Relaxed structures: amorphous Ag23Ge9Te68

A learned potential made each cell by melting and quenching, and DFT then relaxed it at 0 K.

A cell of the glass, with its volume free (Ag22Ge9Te66), relaxed in r2SCAN+rVV10:
97
Lattice="14.3127 0 0 0 14.3127 0 0 0 14.3127" pbc="T T T"
Te 6.405 4.354 0.073
Ag 3.819 13.671 0.488
Ag 11.281 1.668 0.587
Ag 0.087 10.902 0.575
Te 8.5 1.706 0.881
Te 0.179 8.102 0.869
Te 7.165 8.44 0.922
Ge 8.817 10.527 1.083
Te 2.248 2.919 1.251
Te 5.911 12.088 1.457
Te 11.91 12.352 1.49
Ag 11.35 4.55 1.611
Te 1.516 12.939 1.823
Ag 8.922 6.96 2.525
Te 11.647 8.162 2.5
Ag 0.516 1.238 2.606
Te 3.579 9.661 2.733
Te 4.82 5.906 2.82
Ag 9.393 12.291 2.807
Te 12.193 0.499 2.944
Ag 2.135 5.086 3.074
Te 13.683 4.352 3.165
Te 4.386 1.149 3.281
Ge 6.332 13.757 3.412
Te 1.326 7.85 3.518
Te 6.956 4.093 3.55
Te 8.697 0.416 3.783
Te 9.745 4.668 3.842
Te 12.12 10.419 4.196
Te 2.483 11.753 4.201
Ag 5.092 8.309 4.601
Te 12.935 6.54 4.732
Te 7.856 8.219 4.939
Te 8.587 10.879 5.104
Ag 0.382 9.97 5.193
Te 1.479 0.952 5.259
Ag 5.539 2.486 5.436
Te 2.729 3.643 5.549
Te 5.974 12.083 5.498
Te 11.618 2.165 6.131
Te 4.407 5.974 6.192
Ag 6.923 4.778 6.449
Te 11.864 12.954 6.598
Te 4.008 9.739 6.913
Ge 14.116 1.943 6.962
Te 1.665 8.194 7.033
Te 5.135 0.167 7.097
Ge 13.943 11.463 7.121
Te 0.642 4.403 7.35
Te 11.504 4.702 7.289
Ag 10.341 10.755 7.393
Te 8.037 7.06 7.699
Te 7.773 2.522 7.788
Te 11.639 8.328 7.785
Te 1.595 12.918 7.984
Ag 5.59 8.275 8.833
Ge 13.269 9.967 8.945
Te 3.868 2.057 8.958
Ge 9.783 3.714 9.024
Te 3.904 5.91 8.985
Te 7.967 10.564 8.983
Te 8.715 13.277 9.094
Te 0.113 0.72 9.326
Ag 11.812 13.797 9.348
Ag 3.344 11.238 9.371
Ge 4.548 13.778 9.699
Te 1.29 9.057 9.837
Ag 6.383 5.687 9.983
Ge 6.223 2.857 10.088
Te 9.045 5.824 10.417
Ag 11.231 7.757 10.435
Te 10.645 1.813 10.654
Te 13.277 3.284 10.676
Te 12.356 11.466 10.899
Te 6.866 0.209 10.967
Te 5.173 10.257 11.235
Te 1.746 4.129 11.366
Te 9.16 9.53 11.371
Ag 1.302 6.85 11.473
Te 0.641 11.092 12.119
Te 2.699 14.025 12.129
Ag 6.944 8.106 12.302
Te 5.128 6.024 12.518
Te 12.988 7.277 12.469
Te 8.543 3.344 12.819
Te 8.417 11.958 13.123
Te 4.533 1.632 13.191
Ge 13.072 2.464 13.229
Te 10.939 13.358 13.238
Te 11.006 5.236 13.318
Te 0.064 0.19 13.381
Te 3.44 10.268 13.433
Te 2.806 7.524 13.916
Te 0.572 4.426 13.966
Ag 9.213 7.146 13.952
Ag 6.646 14.257 14.121
Te 11.052 9.531 14.268

A cell of the glass, with its volume free (Ag24Ge9Te70), relaxed in r2SCAN+rVV10:
103
Lattice="14.5907 0 0 0 14.5907 0 0 0 14.5907" pbc="T T T"
Te 2.986 6.917 0.032
Te 5.183 2.015 0.061
Te 10.923 3.813 0.186
Te 13.93 7.178 0.309
Ag 11.27 7.639 0.592
Te 10.221 10.249 0.622
Ag 5.531 8.221 0.736
Ge 13.906 1.345 0.781
Te 14.484 3.98 0.98
Te 5.013 10.912 1.159
Te 7.515 6.424 1.436
Te 1.512 0.018 1.535
Te 8.285 13.846 1.451
Te 11.91 12.204 1.718
Te 3.895 4.023 2.127
Te 5.885 0.6 2.526
Te 1.831 9.936 2.698
Ge 6.618 4.125 2.831
Ag 0.239 12.382 2.754
Ag 0.536 7.451 2.902
Te 8.659 9.747 2.933
Te 9.982 3.876 3.241
Te 12.71 0.628 3.306
Te 10.639 6.857 3.312
Ge 13.326 3.758 3.373
Ag 6.423 11.434 3.435
Ag 3.059 1.665 3.471
Te 10.009 1.02 3.647
Te 4.672 7.851 3.571
Te 2.519 5.771 4.075
Te 3.067 13.145 4.285
Te 13.096 6.248 4.446
Te 12.461 9.808 4.441
Ge 10.152 11.355 4.491
Te 0.995 3.379 4.843
Te 6.264 5.943 4.912
Te 7.21 13.525 4.952
Ge 2.063 10.763 5.243
Ag 8.697 7.281 5.334
Te 13.836 12.054 5.437
Te 4.781 9.95 5.724
Ge 4.883 13.704 6.049
Ag 13.198 0.233 6.132
Te 6.984 2.537 6.123
Te 4.301 1.695 6.278
Te 1.012 7.953 6.445
Te 8.829 9.899 6.527
Te 12.549 3.002 6.636
Te 1.384 0.173 6.726
Ag 11.409 9.013 6.972
Ag 1.185 5.293 7.304
Te 10.061 14.047 7.334
Te 9.338 5.634 7.542
Te 9.911 2.754 7.598
Te 3.875 8.184 7.742
Te 4.559 11.928 7.978
Ag 1.771 12.426 8.071
Te 11.92 6.533 8.238
Te 13.902 9.307 8.253
Ge 6.533 5.453 8.463
Ag 10.219 11.102 8.637
Te 3.73 4.759 8.678
Ag 7.145 10.86 8.651
Te 14.045 3.794 8.848
Ag 7 2.529 8.862
Te 7.637 14.311 8.92
Te 12.316 14.511 8.963
Te 1.035 1.46 9.222
Ag 3.992 2.045 9.249
Te 6.347 8.139 9.191
Te 0.448 11.289 10.123
Ag 9.722 3.32 10.394
Te 4.715 14.273 10.447
Ag 13.19 7.653 10.496
Te 12.257 11.921 10.454
Te 8.447 12.236 10.656
Te 1.402 7.395 10.776
Te 9.554 8.713 10.849
Te 7.175 4.442 10.907
Ag 10.67 6.196 10.883
Ge 2.946 5.261 11.123
Ag 11.59 1.34 11.244
Ag 6.068 1.906 11.481
Ag 5.479 8.39 11.794
Te 3.687 10.555 11.943
Te 1.457 14.068 12.005
Te 1.414 3.498 12.132
Te 11.918 4.082 12.05
Te 12.037 9.401 12.248
Te 8.911 0.942 12.294
Ag 3.365 1.614 12.405
Ag 14.127 5.811 12.432
Te 4.891 5.851 12.823
Ge 2.096 8.774 12.94
Te 13.397 0.028 13.06
Te 7.864 8.821 13.126
Ag 5.059 14.161 13.299
Te 9.236 6.367 13.75
Te 14.558 9.842 14.083
Te 6.879 12.256 14.094
Te 2.68 12.58 14.085
Te 8.315 2.825 14.234
Te 10.679 13.901 14.254

A cell of the glass, with its volume free (Ag22Ge9Te66), relaxed in r2SCAN+rVV10:
97
Lattice="14.3181 0 0 0 14.3181 0 0 0 14.3181" pbc="T T T"
Ag 11.239 3.88 0.227
Te 3.31 9.976 0.218
Te 8.879 7.714 0.278
Te 6.782 12.255 0.852
Ag 1.561 1.783 0.981
Ag 5.707 2.099 0.996
Te 13.527 14.316 1.068
Te 10.348 0.117 1.437
Te 12.711 5.89 1.501
Ge 2.559 6.83 1.475
Te 4.841 8.049 1.662
Te 13.678 11.592 1.716
Te 3.548 13.002 1.679
Te 9.018 3.739 1.915
Ge 10.705 9.25 2.197
Te 7.552 0.411 2.414
Ge 9.047 6.183 2.451
Te 0.838 8.607 2.463
Ag 14.251 3.703 2.551
Te 3.628 1.263 2.654
Te 2.531 4.698 2.917
Te 8.157 9.545 3.107
Te 11.392 11.698 3.476
Ag 0.374 1.007 3.623
Te 12.048 2.175 3.589
Te 6.203 3.935 3.834
Te 11.273 6.846 3.754
Te 7.038 6.834 3.945
Te 4.663 11.491 3.942
Ag 2.124 10.426 4.043
Ag 0.221 6.368 4.125
Te 0.727 12.753 4.888
Te 7.934 1.901 5.086
Te 8.614 12.054 5.106
Ag 12.249 14.094 5.097
Ag 2.976 6.139 5.167
Te 4.617 13.584 5.812
Te 1.236 2.523 5.861
Te 13.827 8.888 5.866
Te 11.755 3.072 6.241
Ag 12.823 11.561 6.201
Te 4.649 4.139 6.274
Te 9.757 8.24 6.308
Te 14.021 4.856 6.391
Te 2.957 8.532 6.368
Te 5.652 9.414 6.39
Te 9.838 14.225 6.545
Te 9.146 4.501 6.723
Ge 10.353 10.874 6.741
Ge 2.207 13.538 6.928
Ag 5.882 1.571 7.106
Te 12.193 7.669 7.705
Te 6.55 5.733 7.764
Ag 0.366 0.893 7.981
Ag 7.662 8.38 8.219
Te 2.249 11.424 8.511
Ag 5.091 10.905 8.674
Te 3.566 1.254 8.837
Te 13.372 12.77 8.764
Te 2.816 4.75 8.875
Ge 2.792 7.349 8.856
Te 8.987 10.717 9.111
Te 7.147 12.815 9.119
Te 10.387 5.155 9.184
Te 7.437 2.059 9.453
Te 10.833 2.263 9.87
Te 0.47 7.935 9.935
Te 13.682 2.51 10.016
Te 10.986 13.476 10.098
Ge 7.288 4.753 10.235
Ag 0.237 5.171 10.227
Te 4.333 8.771 10.531
Ge 5.162 1.963 10.846
Te 6.956 7.686 10.823
Te 2.761 13.101 10.822
Te 11.269 9.035 11.111
Ag 5.402 12.285 11.207
Te 4.824 4.504 11.618
Ag 13.073 12.727 11.748
Ag 8.045 13.676 11.726
Te 12.072 6.451 11.87
Ag 8.572 9.583 12.106
Ge 13.843 0.936 12.329
Ag 1.773 8.815 12.356
Te 1.09 11.543 12.462
Te 2.159 1.295 12.578
Te 9.489 5.644 12.8
Te 5.526 0.387 12.9
Ag 7.803 1.954 13.05
Te 5.803 10.429 13.184
Te 10.43 1.527 13.28
Te 1.659 6.268 13.425
Te 12.366 10.356 13.569
Te 9.106 11.836 13.59
Te 13.854 3.216 13.802
Te 6.587 4.336 13.898
Ag 13.745 7.928 14.005

A cell of the glass, with its volume free (Ag24Ge9Te70), relaxed in r2SCAN+rVV10:
103
Lattice="14.6303 0 0 0 14.6303 0 0 0 14.6303" pbc="T T T"
Ge 13.129 13.296 0.103
Te 5.317 1.865 0.35
Te 3.171 5.24 0.309
Te 7.487 10.722 0.251
Te 6.594 13.414 0.255
Te 1.099 1.493 0.485
Te 9.141 2.363 0.89
Te 13.838 3.806 1.311
Te 10.072 11.144 1.256
Te 2.042 12.306 1.437
Te 8.368 5.005 1.564
Ag 5.604 4.409 1.655
Te 4.669 7.977 1.658
Te 0.213 8.416 1.673
Ag 13.402 10.873 1.899
Ag 3.441 1.444 2.35
Ge 1.471 4.84 2.268
Te 12.008 5.749 2.287
Ag 14.414 13.863 2.272
Ag 5.73 11.464 2.424
Te 7.831 7.97 2.993
Te 7.287 1.611 3.239
Te 11.127 2.099 3.221
Te 3.855 13.456 3.213
Ag 1.326 10.386 3.334
Te 10.5 8.535 3.638
Te 9.377 14.288 3.681
Te 1 6.846 3.84
Te 4.13 9.65 3.803
Te 11.968 12.328 3.822
Te 2.339 3.197 4.111
Ge 9.224 3.856 4.206
Te 4.665 5.01 4.29
Te 7.834 11.841 4.337
Te 0.264 0.269 4.786
Te 11.491 5.412 5.087
Ge 10.179 10.706 5.271
Te 7.325 6.516 5.385
Te 5.448 1.064 5.512
Te 12.841 2.858 5.603
Te 13.355 8.83 5.571
Ag 2.524 13.608 5.739
Ag 5.361 8.45 5.947
Te 0.458 11.037 5.881
Ge 13.269 13.121 6.081
Ge 4.978 3.506 6.44
Ag 7.999 0.743 6.579
Te 4.335 11.651 6.649
Ag 6.915 12.693 6.847
Te 2.976 7.385 6.887
Te 9.112 3.217 7.022
Te 9.766 13.328 7.205
Te 7.791 9.199 7.324
Te 11.406 9.101 7.516
Te 14.453 5.507 7.771
Te 2.856 3.494 7.918
Ag 11.728 2.041 8.039
Te 6.824 4.64 7.95
Ag 0.47 8.152 7.979
Ag 2.499 10.008 8.069
Ag 3.243 0.879 8.292
Te 1.947 13.197 8.535
Ag 5.346 9.529 8.629
Te 11.94 6.231 8.83
Te 5.918 0.271 8.942
Te 4.472 6.85 9.228
Te 8.715 11.24 9.167
Te 12.758 11.624 9.229
Ag 8.345 1.62 9.41
Te 14.088 14.152 9.562
Te 10.556 14.541 9.607
Te 8.798 7.045 9.758
Ag 6.171 12.209 9.751
Te 0.055 9.844 10.091
Ag 0.773 6.123 10.288
Te 11.944 3.571 10.452
Te 3.893 10.874 10.6
Te 0.044 3.324 11.048
Ag 12.765 7.854 11.045
Te 3.16 3.329 11.355
Ge 5.575 0.614 11.496
Ag 2.996 7.539 11.508
Te 8.403 9.235 11.458
Te 8.636 3.117 11.763
Ag 5.885 3.147 11.871
Ge 9.232 5.68 12.013
Te 5.403 5.825 12.241
Te 3.258 14.105 12.224
Te 11.242 9.997 12.326
Te 7.649 13.84 12.261
Te 14.068 0.402 12.737
Te 0.526 7.396 12.719
Te 11.576 1.529 12.998
Te 11.606 5.988 13.109
Te 4.448 9.689 13.12
Ag 14.523 4.78 13.413
Ge 3.144 1.772 13.513
Te 7.56 6.85 13.711
Te 13.851 10.98 13.715
Ag 4.101 12.292 14.175
Te 10.534 13.555 14.269
Ag 2.509 8.061 14.588
Te 10.849 8.388 14.592

A cell of the glass, with its volume free (Ag22Ge9Te66), relaxed in r2SCAN+rVV10:
97
Lattice="14.2652 0 0 0 14.2652 0 0 0 14.2652" pbc="T T T"
Ag 1.756 3.065 0.453
Te 4.455 3.663 0.82
Te 4.073 13.51 0.827
Te 3.956 8.902 0.926
Te 9.524 9.774 1.203
Te 13.371 2.891 1.263
Te 6.586 0.406 1.647
Te 1.427 9.808 1.585
Ag 8.548 12.592 1.748
Ag 0.804 7.141 2.137
Ge 5.659 10.557 2.186
Te 2.466 0.978 2.33
Te 11.071 7.71 2.4
Te 12.7 11.452 2.484
Te 8.021 4.287 2.629
Te 7.313 8.4 2.603
Te 3.362 5.738 2.855
Ag 0.687 13.18 2.934
Te 10.025 2.352 3.075
Te 13.327 5.124 3.103
Ag 10.841 13.578 3.073
Ag 3.687 12.266 3.297
Te 13.032 0.879 3.835
Ag 9.415 6.295 4.035
Ge 12.246 9.398 4.047
Ge 6.737 0.906 4.325
Te 5.902 3.431 4.454
Te 1.611 10.962 4.535
Te 8.795 12.027 4.53
Te 1.693 4.47 4.746
Te 5.817 6.841 4.752
Te 14.062 7.718 4.83
Ag 6.002 11.437 4.773
Ag 11.856 3.159 5.024
Te 3.96 9.008 5.024
Ag 9.165 0.513 5.086
Te 4.658 13.961 5.493
Te 8.065 8.274 5.763
Te 9.953 4.805 6.262
Ag 2.353 6.941 6.283
Te 11.192 10.483 6.261
Te 13.099 13.77 6.349
Ag 7.819 3.059 6.402
Te 3.607 3.155 6.649
Te 1.057 1.28 6.916
Te 13.648 3.528 7.068
Ag 5.384 9.985 7.228
Te 1.229 11.802 7.406
Ge 13.557 9.919 7.571
Te 10.005 0.808 7.712
Te 12.333 6.47 7.933
Ge 5.959 14.006 7.872
Te 7.391 11.787 8.006
Te 4.272 5.629 8.07
Te 8.479 6.644 8.101
Te 0.626 7.742 8.528
Ag 10.491 8.635 8.528
Te 7.497 1.77 8.783
Te 2.981 10.055 8.807
Ag 12.034 2.309 9.138
Te 5.902 7.974 9.241
Te 3.831 13.816 9.352
Ag 2.976 2.228 9.461
Te 11.011 12.592 9.486
Te 1.561 4.735 9.655
Te 13.26 14.103 9.892
Te 12.547 10.169 10.014
Te 9.781 4.011 10.106
Ge 11.73 5.754 10.419
Te 5.327 3.644 10.463
Te 7.285 12.199 10.793
Te 13.447 3.888 11.143
Ag 4.647 11.486 11.111
Ag 0.68 8.628 11.271
Te 9.212 9.153 11.369
Te 1.892 11.281 11.536
Te 5.118 8.798 11.774
Te 2.483 6.476 11.998
Ag 9.939 11.725 12.147
Te 1.781 1.628 12.222
Te 10.044 1.56 12.21
Te 7.769 5.037 12.212
Ge 11.055 7.419 12.186
Ag 3.675 13.869 12.219
Te 5.649 1.886 12.666
Te 13.642 0.389 12.893
Te 13.069 8.529 13.364
Ag 11.549 3.512 13.536
Ge 7.509 8.737 13.535
Ge 8.036 2.653 13.781
Te 5.432 5.953 13.844
Te 0.779 5.58 13.897
Ag 12.129 11.096 13.903
Te 0.588 12.276 13.932
Te 9.999 5.788 13.992
Te 6.846 11.35 14.061
Te 10.574 13.543 14.11

A cell of the glass, with its volume free (Ag24Ge9Te70), relaxed in r2SCAN+rVV10:
103
Lattice="14.5339 0 0 0 14.5339 0 0 0 14.5339" pbc="T T T"
Te 13.062 1.622 0.219
Ag 9.878 4.591 0.271
Te 1.853 10.645 0.283
Ag 4.61 10.137 0.378
Ag 7.537 10.712 0.508
Ge 14.451 5.025 0.724
Ag 4.511 13.258 0.651
Te 7.751 13.477 0.791
Te 11.922 6.07 1.172
Te 12.867 12.077 1.434
Te 1.128 7.283 1.48
Te 1.798 2.703 1.591
Te 11.569 9.574 1.626
Te 6.498 4.424 1.852
Ge 4.154 5.772 1.872
Te 4.44 1.31 2.097
Ag 11.666 3.138 2.098
Te 10.266 13.811 2.104
Ag 0.587 14.497 2.142
Te 5.173 8.153 2.333
Ag 0.367 9.988 2.541
Te 9.243 2.368 3.241
Te 9.358 7.652 3.296
Te 7.675 10.063 3.272
Te 5.072 12.02 3.298
Te 6.728 14.434 3.478
Te 2.623 4.452 3.669
Te 13.169 0.372 4.023
Ag 7.294 5.945 4.041
Te 3.128 9.623 3.993
Ag 13.683 12.118 4.076
Te 2.627 13.832 4.073
Te 13.019 4.507 4.189
Ag 0.587 6.385 4.175
Te 13.397 8.678 4.586
Te 5.862 3.546 5.114
Te 9.912 11.051 5.116
Te 1.549 11.639 5.469
Te 14.438 2.3 5.578
Ge 10.746 8.182 5.592
Te 10.136 1.124 5.667
Ag 8.577 3.902 5.724
Te 5.622 0.877 6.044
Te 2.923 6.916 6
Ge 8.288 13.24 5.977
Te 11.058 5.309 6.075
Ag 7.359 9.986 6.164
Te 6.58 7.276 6.336
Ag 4.431 9.317 6.533
Te 12.555 11.221 6.51
Te 5.458 12.003 6.681
Ag 0.435 7.964 6.832
Te 1.65 0.325 7.114
Te 3.317 4.446 7.456
Ag 7.986 1.427 7.571
Te 12.001 13.781 7.719
Ag 10.499 3.04 7.843
Te 9.007 7.137 7.86
Ag 13.313 3.002 8.028
Ag 1.681 12.203 8.249
Ag 5.601 5.576 8.437
Te 14.06 5.707 8.415
Te 8.896 13.35 8.665
Te 8.053 4.338 8.782
Te 14.358 9.952 8.794
Ge 7.818 9.722 8.912
Te 4.355 1.318 9.207
Te 3.804 9.395 9.276
Te 6.287 12.182 9.363
Te 0.74 1.599 9.487
Te 11.859 8.087 9.623
Te 10.339 10.515 9.637
Te 1.918 5.223 9.748
Ge 13.075 0.199 9.938
Ag 12.055 4.52 10.037
Te 6.925 1.91 10.162
Te 11.099 1.918 10.394
Te 4.871 7.164 10.544
Te 2.031 12.663 10.935
Te 1.071 8.768 11.14
Te 7.277 8.446 11.311
Te 10.381 6.297 11.417
Ge 3.484 0.225 11.488
Te 13.298 13.061 11.978
Te 7.11 4.835 12.147
Ag 3.253 10.429 12.146
Ag 11.369 10.625 12.252
Ag 12.704 2.973 12.393
Te 10.533 13.389 12.462
Te 14.295 5.214 12.562
Te 6.055 10.781 12.608
Te 4.406 3.559 12.668
Te 5.728 14.013 12.707
Te 1.957 1.883 12.932
Ge 12.311 6.873 13.152
Te 13.634 9.237 13.154
Te 8.842 2.35 13.749
Te 3.121 5.722 14.006
Te 9.746 9.342 14.099
Ag 6.026 1.917 14.313
Ge 10.721 0.639 14.408
Te 7.542 6.299 14.502
Te 1.809 13.429 14.475
